Relaxed surfaces of TaHf2Mn3 (P-3m1)

Miller indices refer to the conventional cell with roughly a = 4.3 Å, c = 5.4 Å. A slab's termination, or an adsorbate's site, needn't be the most stable one. Unless it was free, the lattice is the bulk crystal's, which may come from another functional.

A (10-11) slab (10 Hf, 15 Mn and 5 Ta atoms), relaxed in PBEsol with the first 12 atoms held:
30
Lattice="4.3586 0 0 2.1793 6.5458 0 0 0 28.9054" pbc="T T F"
Mn 4.359 2.163 12.108
Mn 2.179 4.377 12.131
Mn 2.179 0.045 12.154
Ta 4.359 0.016 13.673
Hf 2.179 2.19 13.668
Hf 4.359 4.387 13.678
Mn 4.359 2.2 15.215
Mn 2.179 4.414 15.238
Mn 4.359 6.532 15.192
Hf 4.359 0.013 16.752
Hf 2.179 2.211 16.762
Ta 4.359 4.385 16.757
Hf 2.179 2.224 7.532
Hf 2.179 6.503 7.506
Ta 4.359 4.361 7.718
Mn 2.179 0.005 8.934
Mn 4.359 2.209 8.964
Mn 2.179 4.346 8.962
Hf 4.359 0.022 10.594
Ta 2.179 2.186 10.617
Hf 4.359 4.362 10.634
Mn 4.359 2.24 18.285
Mn 2.179 4.382 18.305
Mn 4.359 6.528 18.33
Ta 2.179 2.195 19.671
Hf 4.359 4.398 19.928
Hf 2.179 6.543 19.941
Mn 4.359 2.206 21.214
Mn 2.179 0.59 21.345
Mn 2.179 3.802 21.342

A (01-12) slab (10 Hf, 15 Mn and 5 Ta atoms), relaxed in PBEsol:
30
Lattice="4.3586 0 0 0 9.2516 0 0 0 23.792" pbc="T T F"
Hf 2.179 3.102 7.477
Hf 2.179 9.213 7.463
Mn 0 1.479 7.677
Mn 0 4.742 7.658
Ta 2.179 6.164 7.681
Mn 0 7.638 7.69
Ta 0 0.003 9.68
Mn 2.179 1.526 9.686
Hf 0 3.075 9.71
Mn 2.179 4.609 9.702
Mn 2.179 7.736 9.656
Hf 0 6.171 9.783
Hf 2.179 0.007 11.844
Mn 0 1.576 11.85
Ta 2.179 3.08 11.896
Mn 0 4.585 11.942
Hf 2.179 6.153 11.948
Mn 0 7.706 11.896
Hf 0 9.241 14.009
Mn 2.179 1.551 14.09
Hf 0 3.086 14.082
Mn 2.179 4.634 14.106
Ta 0 6.157 14.112
Mn 2.179 7.676 14.137
Mn 0 1.418 16.134
Mn 0 4.682 16.115
Mn 0 7.774 16.102
Ta 2.179 9.248 16.111
Hf 2.179 3.059 16.315
Hf 2.179 6.199 16.329

A (11-20) slab (10 Hf, 15 Mn and 5 Ta atoms), relaxed in PBEsol:
30
Lattice="5.3478 0 0 0 7.5493 0 0 0 23.7172" pbc="T T F"
Hf 1.754 2.517 7.45
Hf 3.594 5.033 7.45
Ta 0 0 7.632
Mn 2.674 0 7.624
Mn 4.487 2.481 7.653
Mn 0.861 5.069 7.653
Mn 2.674 3.775 9.634
Mn 0.852 1.253 9.659
Hf 3.547 1.274 9.704
Ta 0 3.775 9.662
Hf 1.801 6.275 9.704
Mn 4.496 6.296 9.659
Ta 0 0 11.859
Mn 2.674 0 11.859
Hf 1.76 2.531 11.859
Mn 4.496 2.514 11.859
Mn 0.852 5.035 11.859
Hf 3.587 5.018 11.859
Hf 3.547 1.274 14.013
Hf 1.801 6.275 14.013
Mn 0.852 1.253 14.058
Ta 0 3.775 14.055
Mn 2.674 3.775 14.083
Mn 4.496 6.296 14.058
Ta 0 0 16.085
Mn 2.674 0 16.093
Mn 4.487 2.481 16.064
Mn 0.861 5.069 16.064
Hf 1.754 2.517 16.268
Hf 3.594 5.033 16.268

A (0001) slab (12 Hf, 18 Mn and 6 Ta atoms), relaxed in PBEsol:
36
Lattice="4.3586 0 0 0 7.5493 0 0 0 31.0435" pbc="T T F"
Mn 0 0.087 7.939
Hf 0 2.628 8.406
Hf 2.179 6.19 8.408
Mn 2.179 1.218 9.275
Mn 0 5.072 9.355
Ta 0 0.019 10.231
Ta 2.179 3.755 10.16
Mn 0 2.536 10.96
Mn 2.179 6.276 11.001
Hf 0 5.03 11.95
Hf 2.179 1.263 11.956
Mn 2.179 3.772 12.82
Mn 0 0.005 12.873
Hf 0 2.518 13.741
Hf 2.179 6.291 13.751
Mn 2.179 1.26 14.673
Mn 0 5.029 14.673
Ta 0 0.005 15.522
Ta 2.179 3.77 15.521
Mn 0 2.514 16.371
Mn 2.179 6.295 16.37
Hf 2.179 1.257 17.302
Hf 0 5.033 17.292
Mn 0 0.003 18.224
Mn 2.179 3.77 18.171
Hf 0 2.512 19.088
Hf 2.179 6.294 19.094
Mn 0 5.048 20.043
Mn 2.179 1.238 20.083
Ta 2.179 3.755 20.813
Ta 0 0.02 20.883
Mn 2.179 6.252 21.689
Mn 0 2.557 21.769
Hf 2.179 1.147 22.637
Hf 0 5.134 22.635
Mn 2.179 3.688 23.104

A (10-10) slab (8 Hf, 12 Mn and 4 Ta atoms), relaxed in PBEsol:
24
Lattice="4.3586 0 0 0 5.3478 0 0 0 28.8404" pbc="T T F"
Hf 0 1.7 7.525
Mn 0 4.496 7.748
Mn 2.179 2.628 8.737
Ta 2.179 0.001 8.782
Mn 0 0.867 9.983
Hf 0 3.55 10.016
Hf 2.179 1.769 11.284
Mn 2.179 4.502 11.275
Mn 0 2.674 12.538
Ta 0 5.346 12.533
Mn 2.179 0.852 13.793
Hf 2.179 3.576 13.793
Hf 0 1.772 15.047
Mn 0 4.496 15.047
Ta 2.179 0.002 16.308
Mn 2.179 2.674 16.303
Mn 0 0.845 17.566
Hf 0 3.579 17.557
Hf 2.179 1.798 18.825
Mn 2.179 4.481 18.857
Mn 0 2.719 20.103
Ta 0 5.347 20.059
Mn 2.179 0.852 21.092
Hf 2.179 3.648 21.316
